Relaxed surfaces of NbCu2Se2S2Cs (P-4)

Miller indices refer to the conventional cell with roughly a = 13.1 Å, c = 5.6 Å. A slab's termination, or an adsorbate's site, needn't be the most stable one. Unless it was free, the lattice is the bulk crystal's, which may come from another functional.

A (100) slab (4 Cs, 8 Cu, 4 Nb, 8 S and 8 Se atoms), relaxed in r2SCAN+rVV10:
32
Lattice="5.5837 0 0 0 13.1709 0 0 0 28.3272" pbc="T T F"
Cs 3.99 10.542 8.416
S 1.504 3.167 9.327
Se 4.222 0.492 9.723
S 1.283 10.867 10.487
Nb 0.089 2.151 10.76
Cu 2.865 2.17 10.878
S 4.126 8.319 11.01
Cs 1.52 5.947 11.416
Cu 0.005 12.552 11.416
S 4.306 3.668 11.859
Nb 5.517 9.809 12.048
Cu 2.734 9.887 12.005
Se 1.428 1.026 12.504
Se 4.154 11.54 13.113
Cu 5.547 2.686 13.522
Se 1.378 8.811 13.717
Se 1.378 4.36 14.61
Cu 5.547 10.485 14.805
Se 4.154 1.63 15.214
Se 1.428 12.145 15.823
Cu 2.734 3.284 16.322
Nb 5.517 3.362 16.279
S 4.306 9.502 16.468
Cu 0.005 0.619 16.911
Cs 1.52 7.224 16.911
S 4.126 4.852 17.317
Cu 2.865 11.001 17.449
Nb 0.089 11.02 17.567
S 1.283 2.304 17.84
Se 4.222 12.678 18.605
S 1.504 10.003 19
Cs 3.99 2.629 19.911

A (110) slab (8 Cs, 16 Cu, 8 Nb, 16 S and 16 Se atoms), relaxed in r2SCAN+rVV10:
64
Lattice="5.5837 0 0 0 18.6264 0 0 0 38.0596" pbc="T T F"
Cs 1.653 2.146 8.434
S 1.538 17.403 8.71
S 4.348 0.927 10.121
Nb 0.119 17.698 10.447
Cu 2.896 17.799 10.517
Se 4.249 15.8 10.895
Se 1.361 3.462 11.554
Cu 0.012 1.463 11.98
Cs 3.989 12.626 12.17
Se 1.45 18.17 12.464
Cu 0.031 16.229 12.874
S 4.076 5.651 13.163
S 1.285 14.364 13.406
Nb 5.491 3.913 13.455
Cu 2.714 3.848 13.556
Se 4.151 1.888 13.897
Se 4.153 16.701 14.77
Cu 2.731 14.751 15.173
S 1.267 4.22 15.305
Nb 5.512 14.723 15.252
S 4.12 12.937 15.585
Cu 0.01 2.365 15.802
Se 1.406 0.425 16.242
Cs 4.058 6.162 16.629
Cu 5.535 17.155 16.713
Se 1.369 15.208 17.14
Cs 1.49 11.564 17.557
Se 4.184 2.776 17.757
S 1.43 8.097 18.053
Cu 2.823 0.803 18.2
Nb 0.039 0.882 18.229
S 4.264 17.663 18.565
S 4.264 10.277 19.494
Nb 0.039 8.431 19.831
Cu 2.823 8.51 19.86
S 1.43 1.217 20.007
Se 4.184 6.537 20.303
Cs 1.49 16.375 20.503
Se 1.369 12.732 20.92
Cu 5.535 10.785 21.346
Cs 4.058 3.151 21.431
Se 1.406 8.888 21.818
Cu 0.01 6.948 22.258
S 4.12 15.002 22.474
S 1.267 5.093 22.754
Nb 5.512 13.217 22.808
Cu 2.731 13.189 22.887
Se 4.153 11.239 23.29
Se 4.151 7.426 24.162
Cu 2.714 5.466 24.503
Nb 5.491 5.4 24.604
S 1.285 13.576 24.653
S 4.076 3.662 24.896
Cu 0.031 11.711 25.186
Se 1.45 9.77 25.596
Cs 3.989 15.314 25.889
Cu 0.012 7.85 26.08
Se 1.361 5.851 26.505
Se 4.249 12.139 27.165
Cu 2.896 10.141 27.543
Nb 0.119 10.241 27.612
S 4.348 8.386 27.939
S 1.538 10.537 29.35
Cs 1.653 7.168 29.626

A (111) slab (12 Cs, 24 Cu, 12 Nb, 24 S and 24 Se atoms), relaxed in r2SCAN+rVV10 with the first 65 atoms held:
96
Lattice="14.3056 0 0 2.1794 14.1386 0 0 0 34.446" pbc="T T F"
Cs 1.723 5.601 12.407
Se 7.87 7.323 12.768
Nb 8.027 12.003 12.934
Cu 5.788 6.057 12.979
Se 14.526 8.764 13.094
S 6.081 10.782 13.161
Cu 12.43 7.528 13.307
S 12.6 12.034 13.576
Cu 10.56 10.98 13.71
S 6.132 4.032 14.02
S 12.795 5.407 14.119
Cu 10.846 4.226 14.446
Se 4.261 7.349 14.381
Nb 13.039 9.996 14.57
Se 10.91 8.784 14.722
Cs 2.85 10.59 14.867
Se 9.019 12.222 15.142
Cu 6.909 11.002 15.298
Cs 4.634 0.991 15.41
S 11.217 2.16 15.432
Nb 4.629 5.157 15.364
S 2.711 3.951 15.643
Se 9.277 5.454 15.864
Cu 7.186 4.239 16.053
Se 7.371 8.824 16.311
Cu 5.253 7.638 16.595
S 13.871 10.27 16.678
S 5.45 12.135 16.701
Nb 9.733 3.23 16.796
Cu 11.885 9.101 16.942
Se 7.622 2.051 17.047
Cs 11.916 13.203 16.98
Cs 13.849 3.732 17.196
Se 5.691 5.454 17.557
Nb 5.848 10.133 17.723
Cu 3.609 4.188 17.768
Se 12.346 6.894 17.883
S 3.901 8.913 17.95
Cu 10.25 5.658 18.096
S 10.421 10.164 18.365
Cu 8.381 9.111 18.499
S 3.952 2.163 18.809
S 10.616 3.538 18.908
Cu 8.666 2.356 19.234
Se 2.082 5.48 19.17
Nb 10.859 8.127 19.359
Se 8.731 6.915 19.51
Cs 14.976 8.721 19.656
Se 6.84 10.352 19.931
Cu 4.729 9.132 20.087
S 9.037 0.29 20.22
Nb 2.449 3.287 20.153
Cs 4.634 13.26 20.199
S 0.531 2.082 20.432
Se 7.098 3.585 20.653
Cu 5.006 2.37 20.842
Se 5.191 6.955 21.1
Cu 3.074 5.769 21.384
S 11.692 8.401 21.467
S 3.271 10.266 21.49
Nb 7.554 1.361 21.585
Cu 9.706 7.232 21.731
Se 5.443 0.182 21.836
Cs 9.736 11.334 21.769
Cs 11.67 1.863 21.985
Cu 8.161 8.01 8.635
S 8.377 5.918 9.237
Se 6.497 9.281 9.587
Nb 6.794 7.026 10.585
Cs 6.695 2.802 10.773
S 13.378 3.788 10.831
S 4.896 5.799 10.874
Se 11.529 7.279 11.054
Cu 9.394 6.157 11.285
Se 9.57 10.715 11.537
Cu 7.472 9.504 11.812
Nb 11.951 5.062 11.979
S 7.584 14.042 12.129
Cs 11.729 1.008 12.2
Cu 13.596 10.674 12.151
Se 9.782 3.938 12.259
Se 3.526 3.591 22.316
Nb 3.71 8.286 22.523
Se 10.182 5.003 22.638
S 1.756 6.96 22.839
Cu 8.048 3.82 22.876
S 8.257 8.294 23.14
Cu 6.234 7.195 23.273
Cu 6.358 0.923 23.835
S 8.393 1.707 23.754
Nb 8.744 6.279 24.205
Cs 12.784 6.777 24.336
Se 6.622 5.059 24.368
Cu 3.013 6.979 24.638
Se 4.766 8.458 24.757
S 9.83 6.603 26.101

A (111) slab (20 Cs, 40 Cu, 20 Nb, 40 S and 40 Se atoms), relaxed in r2SCAN+rVV10 with the first 65 atoms held:
160
Lattice="14.3056 0 0 2.1794 14.1386 0 0 0 44.0238" pbc="T T F"
Cs 13.849 3.732 17.196
Se 5.691 5.454 17.557
Nb 5.848 10.133 17.723
Cu 3.609 4.188 17.768
Se 12.346 6.894 17.883
S 3.901 8.913 17.95
Cu 10.25 5.658 18.096
S 10.421 10.164 18.365
Cu 8.381 9.111 18.499
S 3.952 2.163 18.809
S 10.616 3.538 18.908
Cu 8.666 2.356 19.234
Se 2.082 5.48 19.17
Nb 10.859 8.127 19.359
Se 8.731 6.915 19.51
Cs 14.976 8.721 19.656
Se 6.84 10.352 19.931
Cu 4.729 9.132 20.087
S 9.037 0.29 20.22
Nb 2.449 3.287 20.153
Cs 4.634 13.26 20.199
S 0.531 2.082 20.432
Se 7.098 3.585 20.653
Cu 5.006 2.37 20.842
Se 5.191 6.955 21.1
Cu 3.074 5.769 21.384
S 11.692 8.401 21.467
S 3.271 10.266 21.49
Nb 7.554 1.361 21.585
Cu 9.706 7.232 21.731
Se 5.443 0.182 21.836
Cs 9.736 11.334 21.769
Cs 11.67 1.863 21.985
Se 3.512 3.585 22.346
Nb 3.669 8.264 22.512
Cu 1.43 2.319 22.557
Se 10.167 5.025 22.672
S 1.722 7.043 22.739
Cu 8.071 3.789 22.885
S 8.241 8.295 23.154
Cu 6.201 7.242 23.288
S 1.773 0.294 23.597
S 8.436 1.669 23.697
Cu 6.487 0.487 24.023
Se 14.208 3.611 23.959
Nb 8.68 6.258 24.148
Se 6.551 5.046 24.299
Cs 12.796 6.852 24.445
Se 4.661 8.483 24.72
Nb 0.27 1.418 24.942
Cu 2.55 7.263 24.876
Cs 2.455 11.391 24.988
S 9.037 12.56 25.009
S 12.657 0.213 25.221
Se 4.919 1.716 25.442
Cu 2.827 0.501 25.631
Se 3.012 5.086 25.889
Cu 0.894 3.9 26.172
S 9.512 6.532 26.256
S 15.397 8.397 26.279
Nb 7.554 13.63 26.374
Cu 7.527 5.363 26.52
Cs 7.557 9.465 26.558
Se 5.443 12.451 26.625
Cs 11.67 14.132 26.774
Cu 8.089 7.982 8.629
S 8.3 5.901 9.265
Se 6.448 9.279 9.584
Nb 6.741 7.04 10.613
Cs 6.666 2.845 10.729
S 13.293 3.737 10.816
S 4.846 5.815 10.912
Se 11.447 7.241 11.025
Cu 9.319 6.138 11.314
Se 9.516 10.749 11.488
Cu 7.444 9.526 11.801
Nb 11.889 5.033 11.969
Cu 13.507 10.586 12.066
S 7.538 14.119 12.091
Cs 11.631 0.961 12.179
Se 9.719 3.922 12.281
Cs 1.677 5.358 12.427
Se 7.824 7.348 12.799
Nb 7.994 12.075 12.871
Cu 5.771 6.055 13.007
Se 14.478 8.7 12.957
S 6.067 10.805 13.134
Cu 12.345 7.498 13.257
S 12.53 11.992 13.424
Cu 10.494 10.916 13.68
S 6.128 4.03 14.038
S 12.761 5.401 14.103
Cu 10.824 4.22 14.435
Se 4.212 7.325 14.395
Nb 12.999 9.952 14.533
Se 10.886 8.758 14.722
Cs 2.933 10.547 14.828
Se 9.011 12.211 15.111
Cu 6.902 10.992 15.259
Cs 4.639 0.962 15.419
S 11.207 2.142 15.424
Nb 4.616 5.142 15.376
S 2.704 3.924 15.657
Se 9.276 5.45 15.868
Cu 7.185 4.242 16.063
Se 7.363 8.824 16.306
Cu 5.246 7.636 16.59
S 13.871 10.268 16.608
S 5.439 12.124 16.692
Nb 9.732 3.226 16.796
Cu 11.883 9.1 16.928
Cs 11.827 13.192 16.971
Se 7.618 2.056 17.054
Se 1.327 1.713 27.137
Nb 1.49 6.393 27.296
Cu 13.55 0.437 27.371
Se 7.988 3.158 27.457
S 13.847 5.174 27.519
Cu 5.884 1.932 27.669
S 6.064 6.437 27.944
Cu 4.027 5.378 28.074
S 16.097 12.567 28.44
S 8.427 13.951 28.486
Se 12.023 1.722 28.777
Cu 6.475 12.763 28.814
Nb 6.508 4.396 28.936
Se 4.378 3.19 29.093
Cs 10.639 4.953 29.225
Se 2.482 6.62 29.502
Cu 14.672 5.392 29.654
Cs 14.598 9.539 29.682
S 6.858 10.709 29.837
S 12.623 12.449 29.833
Nb 14.531 13.654 29.774
Se 4.928 14.015 30.224
Cu 2.826 12.843 30.48
Se 0.857 3.232 30.668
Cu 13.079 2.024 30.963
S 7.353 4.691 31.036
S 13.235 6.529 31.053
Nb 5.396 11.822 31.185
Cu 5.345 3.525 31.312
Cs 5.333 7.537 31.385
Cs 9.557 12.423 31.421
Se 3.216 10.668 31.601
Se 15.587 13.986 31.945
Nb 13.669 4.555 32.094
Se 5.857 1.329 32.233
Cu 3.732 0.14 32.436
S 11.722 3.223 32.406
S 3.894 4.589 32.716
Cu 1.882 3.473 32.851
S 6.319 12.188 33.311
Cu 4.273 11.455 33.493
Nb 4.398 2.586 33.793
Se 2.288 1.343 33.943
Cs 8.44 3.134 33.943
Cu 12.967 3.252 34.21
Se 14.716 4.734 34.331
S 5.477 2.932 35.689

A (001) slab (8 Cs, 16 Cu, 8 Nb, 16 S and 16 Se atoms), relaxed in r2SCAN+rVV10:
64
Lattice="13.1709 0 0 0 13.1709 0 0 0 27.4444" pbc="T T F"
Cu 2.922 1.885 8.469
Cu 10.249 11.285 8.469
Se 4.342 0.379 9.476
Se 12.104 1.695 9.465
Se 1.067 11.476 9.465
Se 8.828 12.791 9.476
S 2.24 3.606 9.615
S 10.931 9.565 9.615
Cs 7.179 2.896 9.677
S 9.917 4.967 9.664
S 3.254 8.204 9.664
Cs 5.992 10.274 9.677
Nb 11.018 3.415 10.822
Nb 2.152 9.756 10.822
Cu 0.602 2.652 10.919
Cu 12.569 10.519 10.919
Cu 10.518 0.657 10.96
Nb 3.345 2.085 11.021
Nb 9.826 11.086 11.021
Cu 2.653 12.514 10.96
S 9.521 2.294 12.224
S 3.65 10.877 12.224
Se 12.728 4.377 12.291
Se 0.443 8.793 12.291
Se 1.635 1.011 12.385
S 4.838 3.122 12.386
Cs 2.707 5.973 12.401
Cs 10.463 7.198 12.401
S 8.333 10.049 12.386
Se 11.536 12.16 12.385
Cu 11.038 3.277 13.643
Cu 2.133 9.894 13.643
Cu 3.277 2.133 13.801
Cu 9.894 11.038 13.801
Cs 7.198 2.707 15.043
Cs 5.973 10.463 15.043
Se 12.16 1.635 15.059
S 10.049 4.838 15.058
S 3.122 8.333 15.058
Se 1.011 11.536 15.059
Se 4.377 0.443 15.153
S 2.294 3.65 15.22
S 10.877 9.521 15.22
Se 8.793 12.728 15.153
Nb 11.086 3.345 16.423
Nb 2.085 9.826 16.423
Cu 10.519 0.602 16.526
Cu 0.657 2.653 16.484
Cu 12.514 10.518 16.484
Cu 2.652 12.569 16.526
Nb 3.415 2.152 16.622
Nb 9.756 11.018 16.622
S 9.565 2.24 17.83
S 4.967 3.254 17.78
Cs 2.896 5.992 17.767
Cs 10.274 7.179 17.767
S 8.204 9.917 17.78
S 3.606 10.931 17.83
Se 1.695 1.067 17.979
Se 12.791 4.342 17.969
Se 0.379 8.828 17.969
Se 11.476 12.104 17.979
Cu 11.285 2.922 18.975
Cu 1.885 10.249 18.975

A (101) slab (8 Cs, 16 Cu, 8 Nb, 16 S and 16 Se atoms), relaxed in r2SCAN+rVV10 with the first 28 atoms held:
64
Lattice="13.1709 0 0 0 14.3056 0 0 0 28.6937" pbc="T T F"
Cu 2.714 3.745 12.222
Cs 7.197 7.492 12.297
Se 0.425 14.085 12.454
Se 12.135 6.435 12.674
Nb 9.787 2.393 12.774
Cs 10.4 12.583 12.964
Cu 12.522 1.876 13.102
Se 4.391 5.286 13.105
Cu 11.033 8.517 13.331
Nb 2.11 1.267 13.381
Se 8.78 4.504 13.436
Cs 2.771 11.456 13.442
Cu 3.311 7.397 13.694
Se 1.036 3.396 13.963
Se 12.746 10.044 14.167
Cs 5.974 2.39 14.46
S 10.842 1.511 14.629
S 4.877 8.855 14.588
S 9.525 8.174 15.037
S 3.132 0.435 15.245
Cu 9.86 3.46 15.363
Se 1.651 6.935 15.429
Cu 2.138 2.42 15.916
Nb 11.061 9.677 15.88
Cu 0.649 9.053 16.124
Se 11.52 5.028 16.237
Nb 3.384 8.458 16.268
S 10.039 11.595 16.578
Cu 11.296 6.169 8.561
Se 12.822 7.831 9.016
S 4.994 6.83 9.641
S 9.57 5.943 9.888
Se 1.713 4.768 10.267
Nb 11.079 7.525 10.741
Cu 1.871 0.677 10.871
Cu 0.661 6.832 10.999
Se 11.513 2.819 11.109
Nb 3.419 6.326 11.078
S 10.049 9.428 11.475
S 3.617 1.726 11.653
Cu 10.504 4.932 11.718
S 2.3 8.248 11.827
S 8.236 0.931 12.138
S 3.614 3.927 16.839
Cu 10.491 7.118 16.846
S 2.272 10.433 17.007
S 8.319 3.081 17.064
Cs 7.234 9.613 17.112
Cu 2.642 5.941 17.389
Se 0.416 1.978 17.589
Cs 10.465 0.417 17.801
Se 12.147 8.606 17.789
Nb 9.819 4.565 17.906
Cu 12.556 4.098 18.229
Se 4.352 7.47 18.367
Cs 2.584 13.66 18.429
Nb 2.148 3.413 18.564
Se 8.845 6.751 18.674
Cu 2.924 9.235 18.707
Se 1.077 5.52 19.192
Cs 5.96 4.382 19.375
S 10.92 3.688 19.8
S 3.264 2.347 20.191
Cu 10.248 5.725 20.184

A (121) slab (12 Cs, 24 Cu, 12 Nb, 24 S and 24 Se atoms), relaxed in r2SCAN+rVV10 with the first 62 atoms held:
96
Lattice="14.3056 0 0 4.3588 16.7088 0 0 0 33.2884" pbc="T T F"
Se 4.462 8.262 12.781
Se 6.141 11.848 13.008
Cu 4.024 10.631 13.077
Se 7.79 15.438 13.154
Cu 5.679 14.225 13.354
Cs 12.62 6.716 13.62
Cs 15.926 13.954 13.886
Nb 8.504 6.35 14.147
Se 6.393 5.148 14.244
Nb 11.81 13.47 14.34
Se 8.048 8.748 14.403
Se 9.681 12.265 14.543
Cu 5.956 7.53 14.569
S 11.371 15.707 14.709
Cu 9.331 14.66 14.883
S 15.787 7.371 15.045
Nb 3.4 8.606 14.967
Cs 8.507 2.306 15.165
Se 3.032 10.988 15.28
Nb 6.798 15.861 15.333
S 4.852 14.627 15.465
S 2.042 1.363 15.738
S 9.988 5.715 15.761
Cs 3.405 4.602 16.117
Cu 9.617 7.977 16.114
S 11.566 9.203 16.088
Se 13.297 12.712 16.108
Cu 11.2 11.467 16.258
S 14.821 16.292 16.295
Cu 12.836 15.096 16.377
S 4.903 7.914 16.577
Se 6.641 11.426 16.833
Cu 4.559 10.152 16.994
Cu 6.203 13.794 17.129
Se 8.321 15.011 17.061
Se 5.611 1.893 17.207
Cu 3.5 0.679 17.407
Cs 14.799 9.879 17.672
Cs 13.747 0.408 17.938
Nb 10.683 9.513 18.199
Se 8.572 8.312 18.297
Nb 13.989 16.633 18.392
Se 10.228 11.911 18.455
Cu 8.136 10.693 18.622
Se 11.86 15.429 18.595
S 9.192 2.161 18.761
Cu 7.152 1.114 18.935
Nb 5.579 11.769 19.019
S 3.661 10.534 19.097
Cs 10.687 5.47 19.217
Se 5.211 14.152 19.332
Nb 4.619 2.316 19.385
S 2.672 1.081 19.517
S 4.221 4.527 19.79
S 12.167 8.879 19.814
S 13.745 12.366 20.14
Cs 5.585 7.765 20.169
Cu 11.796 11.141 20.166
Se 15.476 15.876 20.16
Cu 13.38 14.63 20.31
Cu 10.656 1.551 20.429
S 7.082 11.077 20.629
S 10.8 10.03 8.326
Se 5.693 12.187 9.062
Cu 3.919 10.847 9.631
Cs 13.757 10.721 9.991
Nb 9.694 10.254 10.225
Se 7.575 9.034 10.416
S 9.176 12.475 10.669
Cu 7.155 11.388 10.847
Cs 10.476 15.527 11
Nb 4.657 12.708 11.263
S 16.987 11.366 11.364
S 4.252 14.884 11.681
S 9.342 6.041 11.972
Cu 7.278 5.34 12.108
Se 11.132 9.511 12.104
Cu 8.999 8.313 12.212
S 12.63 13.126 12.233
Cu 10.639 11.895 12.334
Se 8.806 14.567 20.835
Cu 6.737 13.312 21.04
Cu 4.062 0.22 21.133
Se 6.152 1.441 21.072
Cs 16.958 12.884 21.749
Nb 12.919 12.662 22.311
Se 10.787 11.448 22.364
Se 12.422 15.055 22.497
Cu 10.325 13.844 22.581
Nb 7.754 14.95 23.022
S 5.863 13.68 23.136
Se 3.102 0.686 23.33
S 14.381 11.978 23.815
Cs 7.911 11.114 24.165
S 9.345 14.283 24.626
Cu 9.135 16.459 24.596

A (121) slab (20 Cs, 40 Cu, 20 Nb, 40 S and 40 Se atoms), relaxed in r2SCAN+rVV10 with the first 64 atoms held:
160
Lattice="14.3056 0 0 4.3588 16.7088 0 0 0 41.393" pbc="T T F"
Se 6.641 11.426 16.833
Cu 4.559 10.152 16.994
Cu 6.203 13.794 17.129
Se 8.321 15.011 17.061
Se 5.611 1.893 17.207
Cu 3.5 0.679 17.407
Cs 14.799 9.879 17.672
Cs 13.747 0.408 17.938
Nb 10.683 9.513 18.199
Se 8.572 8.312 18.297
Nb 13.989 16.633 18.392
Se 10.228 11.911 18.455
Cu 8.136 10.693 18.622
Se 11.86 15.429 18.595
S 9.192 2.161 18.761
Cu 7.152 1.114 18.935
Nb 5.579 11.769 19.019
S 3.661 10.534 19.097
Cs 10.687 5.47 19.217
Se 5.211 14.152 19.332
Nb 4.619 2.316 19.385
S 2.672 1.081 19.517
S 4.221 4.527 19.79
S 12.167 8.879 19.814
S 13.745 12.366 20.14
Cs 5.585 7.765 20.169
Cu 11.796 11.141 20.166
Se 15.476 15.876 20.16
S 12.642 2.746 20.347
Cu 13.38 14.63 20.31
Cu 10.656 1.551 20.429
S 7.082 11.077 20.629
Se 8.821 14.589 20.885
Cu 6.739 13.316 21.046
Se 6.141 1.466 21.113
Cu 4.024 0.249 21.181
Se 7.79 5.056 21.259
Cu 5.679 3.842 21.459
Cs 16.979 13.043 21.724
Cs 1.621 3.572 21.99
Se 10.752 11.475 22.349
Nb 12.863 12.676 22.251
Nb 11.81 3.088 22.445
Se 12.407 15.075 22.507
Se 9.681 1.883 22.647
Cu 10.315 13.856 22.674
S 11.371 5.325 22.813
Cu 9.331 4.277 22.987
S 5.84 13.698 23.15
Nb 7.758 14.933 23.071
Cs 12.866 8.633 23.269
Se 3.032 0.606 23.385
Nb 6.798 5.479 23.438
S 4.852 4.245 23.57
S 6.401 7.69 23.843
S 14.347 12.042 23.866
Se 13.297 2.33 24.212
Cs 7.764 10.929 24.221
Cu 13.976 14.304 24.218
S 15.925 15.53 24.193
Cu 11.2 1.085 24.363
S 14.821 5.91 24.399
Cu 12.836 4.714 24.482
S 9.261 14.241 24.682
S 10.815 10.042 8.317
Se 5.702 12.141 9.073
Cu 3.926 10.811 9.652
Cs 13.773 10.778 9.956
Nb 9.716 10.264 10.22
Se 7.615 9.015 10.433
S 9.174 12.484 10.654
Cu 7.173 11.362 10.857
Cs 10.462 15.552 11.01
Nb 4.683 12.671 11.279
S 17.011 11.335 11.393
S 4.28 14.85 11.679
Cu 7.387 5.428 12.011
S 9.466 6.091 12.007
Se 11.171 9.557 12.098
Cu 9.06 8.344 12.237
S 12.627 13.151 12.22
Cu 10.636 11.923 12.321
Se 4.4 8.23 12.786
Se 6.179 11.819 13.03
Cu 4.081 10.599 13.102
Se 7.763 15.486 13.158
Cu 5.692 14.197 13.369
Cs 12.699 6.874 13.749
Cs 15.985 13.945 13.887
Se 6.335 5.16 14.048
Nb 8.524 6.374 14.14
Nb 11.8 13.486 14.324
Se 8.059 8.752 14.412
Cu 5.953 7.565 14.512
Se 9.673 12.287 14.536
S 11.363 15.731 14.675
Cu 9.313 14.682 14.862
Nb 3.355 8.552 14.963
Cs 8.517 2.321 15.261
S 15.75 7.384 15.261
Se 3.025 10.951 15.272
Nb 6.783 15.891 15.337
S 4.852 14.628 15.471
S 2.037 1.384 15.786
S 9.987 5.704 15.754
Cu 9.61 7.973 16.119
S 11.555 9.217 16.082
Se 13.287 12.731 16.092
Cs 3.403 4.635 16.218
Cu 11.188 11.486 16.254
S 14.813 16.303 16.289
Cu 12.823 15.117 16.361
S 4.929 7.905 16.548
Se 6.651 1.041 24.936
Cu 8.928 16.479 25.082
Cu 6.204 3.408 25.239
Se 8.318 4.634 25.166
Se 9.986 8.241 25.308
Cu 7.881 7.019 25.521
Cs 4.838 16.217 25.841
Cs 3.9 6.688 26.078
Nb 15.041 15.843 26.311
Se 12.911 14.633 26.401
Nb 13.974 6.228 26.491
Se 10.238 1.528 26.572
Cu 8.142 0.318 26.729
Se 11.856 5.043 26.679
Cu 11.48 7.416 27.047
S 13.527 8.511 26.982
Nb 5.579 1.358 27.12
S 3.669 0.112 27.189
Cs 14.934 11.861 27.263
Se 5.185 3.731 27.437
Nb 8.965 8.736 27.497
S 7.045 7.438 27.61
S 8.479 10.912 27.679
S 16.481 15.183 27.927
Cs 9.827 13.979 28.092
Cu 11.813 0.75 28.297
S 13.765 1.98 28.258
Se 15.456 5.469 28.348
Cu 13.32 4.231 28.413
S 7.078 0.66 28.738
Cu 14.486 7.527 28.684
Se 8.794 4.211 28.922
Cu 6.743 2.908 29.133
Cu 8.43 6.591 29.237
Se 10.495 7.866 29.194
Cs 2.651 2.464 29.871
Nb 12.91 2.296 30.422
Se 10.783 1.073 30.477
Se 12.389 4.688 30.593
Cu 10.303 3.468 30.671
Nb 7.738 4.58 31.108
S 5.857 3.295 31.221
Se 7.44 7.023 31.43
S 14.366 1.638 31.945
Cs 7.896 0.727 32.261
S 9.32 3.906 32.716
Cu 9.111 6.081 32.696

A (101) slab (8 Cs, 16 Cu, 8 Nb, 16 S and 16 Se atoms), relaxed in r2SCAN+rVV10 with the first 30 atoms held:
64
Lattice="13.1709 0 0 0 14.3056 0 0 0 29.1356" pbc="T T F"
Se 0.425 14.085 12.343
Se 12.135 6.435 12.563
Nb 9.787 2.393 12.663
Cs 10.4 12.583 12.853
Cu 12.522 1.876 12.991
Se 4.391 5.286 12.994
Cu 11.033 8.517 13.22
Nb 2.11 1.267 13.27
Se 8.78 4.504 13.326
Cs 2.771 11.456 13.331
Cu 3.311 7.397 13.583
Se 1.036 3.396 13.852
Se 12.746 10.044 14.056
Cs 5.974 2.39 14.349
S 10.842 1.511 14.518
S 4.877 8.855 14.477
S 9.525 8.174 14.926
S 3.132 0.435 15.134
Cu 9.86 3.46 15.252
Se 1.651 6.935 15.318
Cu 2.138 2.42 15.805
Nb 11.061 9.677 15.769
Cu 0.649 9.053 16.013
Se 11.52 5.028 16.127
Nb 3.384 8.458 16.157
S 10.039 11.595 16.467
S 3.646 3.885 16.744
Cu 10.457 7.12 16.745
S 2.329 10.404 16.813
S 8.294 3.089 16.922
Cs 2.582 9.421 8.493
Cu 3.192 5.238 8.699
Se 12.744 7.887 8.902
S 4.743 6.665 9.233
S 9.478 6.046 9.857
Se 1.563 4.7 10.239
Cu 9.87 1.514 10.25
Nb 11.046 7.504 10.588
Cu 0.622 6.909 10.849
Se 11.56 2.914 10.967
Nb 3.334 6.273 11.052
S 10.035 9.418 11.356
S 8.306 0.918 11.64
Cu 10.423 4.975 11.622
S 3.701 1.726 11.712
S 2.302 8.229 11.703
Cu 2.749 3.737 12.143
Cs 7.209 7.491 12.102
Cs 7.126 9.484 17.129
Cu 2.738 5.918 17.231
Se 0.503 1.889 17.518
Se 12.168 8.607 17.748
Nb 9.807 4.573 17.844
Cs 10.475 0.543 17.866
Cu 12.517 3.94 18.08
Se 4.416 7.428 18.085
Cu 11.099 10.624 18.14
Nb 2.114 3.454 18.41
Se 8.82 6.683 18.493
Se 0.93 5.631 18.884
Cs 6.035 4.491 19.269
S 10.843 3.557 19.581
S 3.107 2.837 20.421
Cu 2.018 4.687 20.675
